Relaxed structures from a DFT study of CF3 adsorbed on Rh(111) precovered with 4.0 N per nm²

They can include metastable forms and reference structures, such as a clean host or a free molecule. Learned potentials proposed many of the starting structures, and made any amorphous part.

A slab (CF3N4Rh64), relaxed in rev-vdW-DF2 with the first 32 atoms held:
72
Lattice="10.7803 0 0 -5.3901 9.336 0 0 0 22.5" pbc="T T F"
Rh 0 1.556 6
Rh 2.695 1.556 6
Rh 5.39 1.556 6
Rh 8.085 1.556 6
Rh -1.347 3.89 6
Rh 1.347 3.89 6
Rh 4.043 3.89 6
Rh 6.738 3.89 6
Rh -2.695 6.224 6
Rh 0 6.224 6
Rh 2.695 6.224 6
Rh 5.39 6.224 6
Rh -4.043 8.558 6
Rh -1.348 8.558 6
Rh 1.348 8.558 6
Rh 4.043 8.558 6
Rh 1.347 0.778 8.2
Rh 4.043 0.778 8.2
Rh 6.738 0.778 8.2
Rh 9.433 0.778 8.2
Rh 0 3.112 8.2
Rh 2.695 3.112 8.2
Rh 5.39 3.112 8.2
Rh 8.085 3.112 8.2
Rh -1.347 5.446 8.2
Rh 1.347 5.446 8.2
Rh 4.043 5.446 8.2
Rh 6.738 5.446 8.2
Rh -2.695 7.78 8.2
Rh 0 7.78 8.2
Rh 2.695 7.78 8.2
Rh 5.39 7.78 8.2
Rh 2.696 4.672 10.327
Rh 8.076 4.672 10.328
Rh -2.703 9.333 10.332
Rh 2.695 9.332 10.331
Rh -0.004 0.008 10.385
Rh 5.386 0.015 10.384
Rh 1.356 2.334 10.366
Rh 4.039 2.336 10.369
Rh 6.743 2.339 10.368
Rh 9.427 2.332 10.366
Rh -0.004 4.684 10.383
Rh 5.386 4.696 10.401
Rh -4.039 6.998 10.386
Rh -1.357 7.001 10.369
Rh 1.36 7.003 10.369
Rh 4.043 6.996 10.386
Rh -0.004 1.606 12.528
Rh 5.385 1.608 12.531
Rh -0.005 6.278 12.528
Rh 2.693 1.57 12.602
Rh 8.081 1.571 12.599
Rh -1.313 3.855 12.61
Rh 1.3 3.856 12.613
Rh 4.07 3.857 12.604
Rh 6.696 3.856 12.612
Rh -2.69 6.229 12.597
Rh 2.684 6.232 12.597
Rh -4.084 8.532 12.619
Rh -1.317 8.528 12.617
Rh 1.302 8.529 12.621
Rh 4.068 8.533 12.62
Rh 5.386 6.282 12.725
N 8.074 0.003 13.64
N 2.681 4.654 13.632
N 8.088 4.654 13.634
N -2.697 9.335 13.64
C 5.378 6.303 14.777
F 5.373 5.042 15.3
F 4.288 6.934 15.305
F 6.469 6.929 15.309

A slab (CF3N4Rh64), relaxed in rev-vdW-DF2 with the first 32 atoms held:
72
Lattice="10.7803 0 0 -5.3901 9.336 0 0 0 22.5" pbc="T T F"
Rh 0 1.556 6
Rh 2.695 1.556 6
Rh 5.39 1.556 6
Rh 8.085 1.556 6
Rh -1.347 3.89 6
Rh 1.347 3.89 6
Rh 4.043 3.89 6
Rh 6.738 3.89 6
Rh -2.695 6.224 6
Rh 0 6.224 6
Rh 2.695 6.224 6
Rh 5.39 6.224 6
Rh -4.043 8.558 6
Rh -1.348 8.558 6
Rh 1.348 8.558 6
Rh 4.043 8.558 6
Rh 1.347 0.778 8.2
Rh 4.043 0.778 8.2
Rh 6.738 0.778 8.2
Rh 9.433 0.778 8.2
Rh 0 3.112 8.2
Rh 2.695 3.112 8.2
Rh 5.39 3.112 8.2
Rh 8.085 3.112 8.2
Rh -1.347 5.446 8.2
Rh 1.347 5.446 8.2
Rh 4.043 5.446 8.2
Rh 6.738 5.446 8.2
Rh -2.695 7.78 8.2
Rh 0 7.78 8.2
Rh 2.695 7.78 8.2
Rh 5.39 7.78 8.2
Rh 2.69 0.005 10.323
Rh 2.693 4.668 10.34
Rh 8.082 4.664 10.327
Rh -0.005 0.012 10.377
Rh 5.382 0.009 10.365
Rh 1.355 2.33 10.387
Rh 4.037 2.328 10.381
Rh 6.745 2.339 10.36
Rh 9.428 2.336 10.363
Rh 0.001 4.675 10.389
Rh 5.382 4.682 10.384
Rh -4.035 7.003 10.365
Rh -1.35 6.996 10.363
Rh 1.347 7.005 10.365
Rh 4.041 7.002 10.37
Rh 2.699 9.331 10.367
Rh -0.068 1.578 12.539
Rh 0.008 6.285 12.523
Rh 5.384 6.261 12.517
Rh 8.101 1.51 12.642
Rh 2.705 1.56 12.608
Rh -1.325 3.847 12.612
Rh 1.303 3.859 12.618
Rh 4.073 3.859 12.622
Rh 6.698 3.901 12.606
Rh -2.683 6.237 12.592
Rh 2.692 6.295 12.6
Rh -4.099 8.535 12.592
Rh -1.341 8.52 12.599
Rh 5.416 1.591 12.655
Rh 1.322 8.547 12.664
Rh 4.088 8.522 12.717
N -2.698 4.673 13.639
N 2.682 4.701 13.613
N -2.718 9.305 13.628
N 6.742 0.787 13.756
C 4.219 8.44 14.754
F 5.073 7.447 15.185
F 10.091 0.266 15.292
F 3.035 8.195 15.373

A slab (CF3N4Rh64), relaxed in rev-vdW-DF2 with the first 32 atoms held:
72
Lattice="10.7803 0 0 -5.3901 9.336 0 0 0 22.5" pbc="T T F"
Rh 0 1.556 6
Rh 2.695 1.556 6
Rh 5.39 1.556 6
Rh 8.085 1.556 6
Rh -1.347 3.89 6
Rh 1.347 3.89 6
Rh 4.043 3.89 6
Rh 6.738 3.89 6
Rh -2.695 6.224 6
Rh 0 6.224 6
Rh 2.695 6.224 6
Rh 5.39 6.224 6
Rh -4.043 8.558 6
Rh -1.348 8.558 6
Rh 1.348 8.558 6
Rh 4.043 8.558 6
Rh 1.347 0.778 8.2
Rh 4.043 0.778 8.2
Rh 6.738 0.778 8.2
Rh 9.433 0.778 8.2
Rh 0 3.112 8.2
Rh 2.695 3.112 8.2
Rh 5.39 3.112 8.2
Rh 8.085 3.112 8.2
Rh -1.347 5.446 8.2
Rh 1.347 5.446 8.2
Rh 4.043 5.446 8.2
Rh 6.738 5.446 8.2
Rh -2.695 7.78 8.2
Rh 0 7.78 8.2
Rh 2.695 7.78 8.2
Rh 5.39 7.78 8.2
Rh 2.689 0.009 10.332
Rh 0 4.668 10.337
Rh 5.38 4.668 10.332
Rh 5.382 0.003 10.358
Rh 8.086 -0.001 10.373
Rh 10.776 0.005 10.369
Rh -1.339 2.332 10.364
Rh 1.342 2.331 10.392
Rh 4.05 2.33 10.383
Rh 6.731 2.34 10.358
Rh -2.697 4.67 10.373
Rh 2.695 4.675 10.392
Rh -4.04 7 10.374
Rh -1.35 7.002 10.373
Rh 1.354 6.996 10.364
Rh 4.037 7.004 10.369
Rh -0.062 1.534 12.518
Rh -2.696 6.224 12.506
Rh 2.684 6.289 12.518
Rh 5.415 1.542 12.646
Rh 2.702 1.599 12.62
Rh -1.402 3.858 12.609
Rh 1.373 3.875 12.623
Rh 4.009 3.862 12.62
Rh 6.76 3.9 12.597
Rh 0.001 6.287 12.609
Rh 5.372 6.273 12.602
Rh -4.094 8.55 12.602
Rh -1.345 8.534 12.597
Rh 8.102 1.561 12.655
Rh 1.352 8.541 12.656
Rh 4.089 8.532 12.739
N -0.024 4.682 13.625
N 5.397 4.691 13.636
N -2.712 9.319 13.636
N 6.737 0.779 13.751
C 4.143 8.5 14.783
F 9.539 0.419 15.322
F 3.066 7.856 15.322
F 5.245 7.872 15.293
